Relaxed surfaces of Zr2Hf23Te24Be24 (Pmm2)

Miller indices refer to the conventional cell with roughly a = 14.8 Å, b = 11.0 Å, c = 9.3 Å. A slab's termination, or an adsorbate's site, needn't be the most stable one. Unless it was free, the lattice is the bulk crystal's, which may come from another functional.

A (001) slab (24 Be, 23 Hf, 24 Te and 2 Zr atoms), relaxed in RPBE with the first 37 atoms held:
73
Lattice="11.1533 0 0 0 14.9801 0 0 0 22.5096" pbc="T T F"
Zr 0 0 6.561
Te 1.86 1.87 7.786
Te 5.577 1.892 7.838
Te 9.293 1.87 7.786
Te 1.857 5.614 7.843
Te 5.577 5.63 7.838
Te 9.297 5.614 7.843
Te 1.857 9.366 7.843
Te 5.577 9.35 7.838
Te 9.297 9.366 7.843
Te 1.86 13.11 7.786
Te 5.577 13.088 7.838
Te 9.293 13.11 7.786
Zr 0 0 9.436
Hf 3.74 0 9.435
Hf 7.414 0 9.435
Hf 3.728 3.76 9.433
Hf 7.425 3.76 9.433
Hf 0 7.49 9.429
Hf 3.713 7.49 9.417
Hf 7.44 7.49 9.417
Hf 3.728 11.22 9.433
Hf 7.425 11.22 9.433
Hf 0 3.728 9.454
Hf 0 11.252 9.454
Be 5.577 5.622 10.25
Be 5.577 9.359 10.25
Be 1.851 1.856 10.268
Be 5.577 1.876 10.254
Be 9.302 1.856 10.268
Be 1.856 5.62 10.256
Be 9.297 5.62 10.256
Be 1.856 9.36 10.256
Be 9.297 9.36 10.256
Be 1.851 13.124 10.268
Be 5.577 13.104 10.254
Be 9.302 13.124 10.268
Be 0 1.891 11.295
Be 3.717 1.874 11.263
Be 7.436 1.874 11.263
Be 0 5.615 11.274
Be 3.717 5.62 11.272
Be 7.436 5.62 11.272
Be 0 9.365 11.274
Be 3.717 9.36 11.272
Be 7.436 9.36 11.272
Be 0 13.089 11.295
Be 3.717 13.106 11.263
Be 7.436 13.106 11.263
Hf 1.887 0 12.134
Hf 5.577 0 12.091
Hf 9.267 0 12.134
Hf 1.861 3.74 12.091
Hf 5.577 3.749 12.095
Hf 9.292 3.74 12.091
Hf 1.855 7.49 12.104
Hf 5.577 7.49 12.11
Hf 9.298 7.49 12.104
Hf 1.861 11.24 12.091
Hf 5.577 11.231 12.095
Hf 9.292 11.24 12.091
Te 0 1.855 13.696
Te 3.723 1.88 13.686
Te 7.43 1.88 13.686
Te 0 5.613 13.686
Te 3.719 5.621 13.682
Te 7.435 5.621 13.682
Te 0 9.367 13.686
Te 3.719 9.359 13.682
Te 7.435 9.359 13.682
Te 0 13.125 13.696
Te 3.723 13.101 13.686
Te 7.43 13.101 13.686

A (001) slab (24 Be, 23 Hf, 24 Te and 2 Zr atoms), relaxed in RPBE with the first 48 atoms held:
73
Lattice="11.1533 0 0 0 14.9801 0 0 0 22.5096" pbc="T T F"
Te 0 1.855 6.307
Te 3.723 1.881 6.324
Te 7.43 1.881 6.324
Te 0 5.613 6.324
Te 3.718 5.62 6.33
Te 7.435 5.62 6.33
Te 0 9.367 6.324
Te 3.718 9.36 6.33
Te 7.435 9.36 6.33
Te 0 13.125 6.307
Te 3.723 13.1 6.324
Te 7.43 13.1 6.324
Hf 1.888 0 7.874
Hf 5.577 0 7.919
Hf 9.265 0 7.874
Hf 1.86 3.738 7.92
Hf 5.577 3.749 7.915
Hf 9.294 3.738 7.92
Hf 1.856 7.49 7.906
Hf 5.577 7.49 7.901
Hf 9.297 7.49 7.906
Hf 1.86 11.242 7.92
Hf 5.577 11.231 7.915
Hf 9.294 11.242 7.92
Be 0 1.869 8.703
Be 3.72 1.872 8.748
Be 7.433 1.872 8.748
Be 0 5.62 8.735
Be 3.718 5.62 8.743
Be 7.436 5.62 8.743
Be 0 9.361 8.735
Be 3.718 9.36 8.743
Be 7.436 9.36 8.743
Be 0 13.111 8.703
Be 3.72 13.108 8.748
Be 7.433 13.108 8.748
Be 1.851 1.856 9.742
Be 9.302 1.856 9.742
Be 1.851 13.124 9.742
Be 9.302 13.124 9.742
Be 5.577 1.876 9.756
Be 1.856 5.62 9.754
Be 5.577 5.622 9.76
Be 9.297 5.62 9.754
Be 1.856 9.36 9.754
Be 5.577 9.359 9.76
Be 9.297 9.36 9.754
Be 5.577 13.104 9.756
Zr 0 0 10.56
Hf 3.748 0 10.571
Hf 7.405 0 10.571
Hf 0 3.752 10.559
Hf 3.739 3.766 10.572
Hf 7.415 3.766 10.572
Hf 0 7.49 10.584
Hf 3.716 7.49 10.589
Hf 7.438 7.49 10.589
Hf 0 11.228 10.559
Hf 3.739 11.215 10.572
Hf 7.415 11.215 10.572
Te 1.861 1.872 12.218
Te 5.577 1.893 12.171
Te 9.292 1.872 12.218
Te 1.86 5.615 12.166
Te 5.577 5.632 12.172
Te 9.294 5.615 12.166
Te 5.577 9.349 12.172
Te 1.86 9.365 12.166
Te 9.294 9.365 12.166
Te 1.861 13.108 12.218
Te 5.577 13.087 12.171
Te 9.292 13.108 12.218
Zr 0 0 13.437

A (001) slab with C added as an adsorbate (24 Be, 1 C, 23 Hf, 24 Te and 2 Zr atoms), relaxed in RPBE with the first 48 atoms held:
74
Lattice="11.1533 0 0 0 14.9801 0 0 0 22.5096" pbc="T T F"
Te 0 1.855 6.307
Te 3.723 1.881 6.324
Te 7.43 1.881 6.324
Te 0 5.613 6.324
Te 3.718 5.62 6.33
Te 7.435 5.62 6.33
Te 0 9.367 6.324
Te 3.718 9.36 6.33
Te 7.435 9.36 6.33
Te 0 13.125 6.307
Te 3.723 13.1 6.324
Te 7.43 13.1 6.324
Hf 1.888 0 7.874
Hf 5.577 0 7.919
Hf 9.265 0 7.874
Hf 1.86 3.738 7.92
Hf 5.577 3.749 7.915
Hf 9.294 3.738 7.92
Hf 1.856 7.49 7.906
Hf 5.577 7.49 7.901
Hf 9.297 7.49 7.906
Hf 1.86 11.242 7.92
Hf 5.577 11.231 7.915
Hf 9.294 11.242 7.92
Be 0 1.869 8.703
Be 3.72 1.872 8.748
Be 7.433 1.872 8.748
Be 0 5.62 8.735
Be 3.718 5.62 8.743
Be 7.436 5.62 8.743
Be 0 9.361 8.735
Be 3.718 9.36 8.743
Be 7.436 9.36 8.743
Be 0 13.111 8.703
Be 3.72 13.108 8.748
Be 7.433 13.108 8.748
Be 1.851 1.856 9.742
Be 9.302 1.856 9.742
Be 1.851 13.124 9.742
Be 9.302 13.124 9.742
Be 5.577 1.876 9.756
Be 1.856 5.62 9.754
Be 5.577 5.622 9.76
Be 9.297 5.62 9.754
Be 1.856 9.36 9.754
Be 5.577 9.359 9.76
Be 9.297 9.36 9.754
Be 5.577 13.104 9.756
C 9.269 11.304 9.951
Hf 3.751 0.008 10.579
Hf 7.418 0.012 10.6
Zr 11.15 0.011 10.6
Hf 3.741 3.767 10.57
Hf 7.413 3.767 10.568
Hf 11.151 3.755 10.557
Hf 3.712 7.478 10.596
Hf 7.437 7.486 10.608
Hf 11.152 7.486 10.603
Hf 3.738 11.216 10.58
Hf 0.104 11.247 10.674
Hf 7.289 11.205 10.667
Te 1.887 1.922 12.206
Te 5.588 1.895 12.174
Te 9.306 1.898 12.207
Te 1.852 5.626 12.169
Te 5.58 5.63 12.173
Te 9.288 5.577 12.16
Te 1.891 9.347 12.191
Te 5.532 9.314 12.196
Te 5.558 13.124 12.194
Te 9.291 9.212 12.251
Te 1.892 13.174 12.254
Te 9.319 13.273 12.452
Zr 0.065 0.102 13.507

A (001) slab with C added as an adsorbate (24 Be, 1 C, 23 Hf, 24 Te and 2 Zr atoms), relaxed in RPBE with the first 37 atoms held:
74
Lattice="11.1533 0 0 0 14.9801 0 0 0 22.5096" pbc="T T F"
Zr 0 0 6.561
Te 1.86 1.87 7.786
Te 5.577 1.892 7.838
Te 9.293 1.87 7.786
Te 1.857 5.614 7.843
Te 5.577 5.63 7.838
Te 9.297 5.614 7.843
Te 1.857 9.366 7.843
Te 5.577 9.35 7.838
Te 9.297 9.366 7.843
Te 1.86 13.11 7.786
Te 5.577 13.088 7.838
Te 9.293 13.11 7.786
Zr 0 0 9.436
Hf 3.74 0 9.435
Hf 7.414 0 9.435
Hf 3.728 3.76 9.433
Hf 7.425 3.76 9.433
Hf 0 7.49 9.429
Hf 3.713 7.49 9.417
Hf 7.44 7.49 9.417
Hf 3.728 11.22 9.433
Hf 7.425 11.22 9.433
Hf 0 3.728 9.454
Hf 0 11.252 9.454
Be 5.577 5.622 10.25
Be 5.577 9.359 10.25
Be 1.851 1.856 10.268
Be 5.577 1.876 10.254
Be 9.302 1.856 10.268
Be 1.856 5.62 10.256
Be 9.297 5.62 10.256
Be 1.856 9.36 10.256
Be 9.297 9.36 10.256
Be 1.851 13.124 10.268
Be 5.577 13.104 10.254
Be 9.302 13.124 10.268
Be 0.005 1.9 11.313
Be 3.71 1.888 11.273
Be -0.001 5.618 11.274
Be 3.72 5.62 11.269
Be 7.436 5.608 11.267
Be -0.001 9.362 11.274
Be 3.72 9.36 11.269
Be 7.436 9.372 11.267
Be 0.005 13.081 11.313
Be 3.71 13.092 11.273
C 7.442 0 11.449
Be 7.438 1.804 11.393
Be 7.438 13.176 11.393
Hf 1.902 0 12.146
Hf 1.864 3.758 12.099
Hf 5.585 3.757 12.12
Hf 9.294 3.751 12.118
Hf 1.854 7.49 12.1
Hf 5.577 7.49 12.1
Hf 9.301 7.49 12.096
Hf 1.864 11.222 12.099
Hf 5.585 11.223 12.12
Hf 9.294 11.229 12.118
Hf 5.452 0 12.219
Hf 9.384 0 12.292
Te 0.052 1.892 13.733
Te 3.694 1.914 13.717
Te 3.726 5.621 13.682
Te 11.151 5.613 13.69
Te 7.436 5.654 13.672
Te 7.436 9.326 13.672
Te 3.726 9.359 13.682
Te 11.151 9.367 13.69
Te 0.052 13.088 13.733
Te 3.694 13.066 13.717
Te 7.454 2.045 13.861
Te 7.454 12.935 13.861
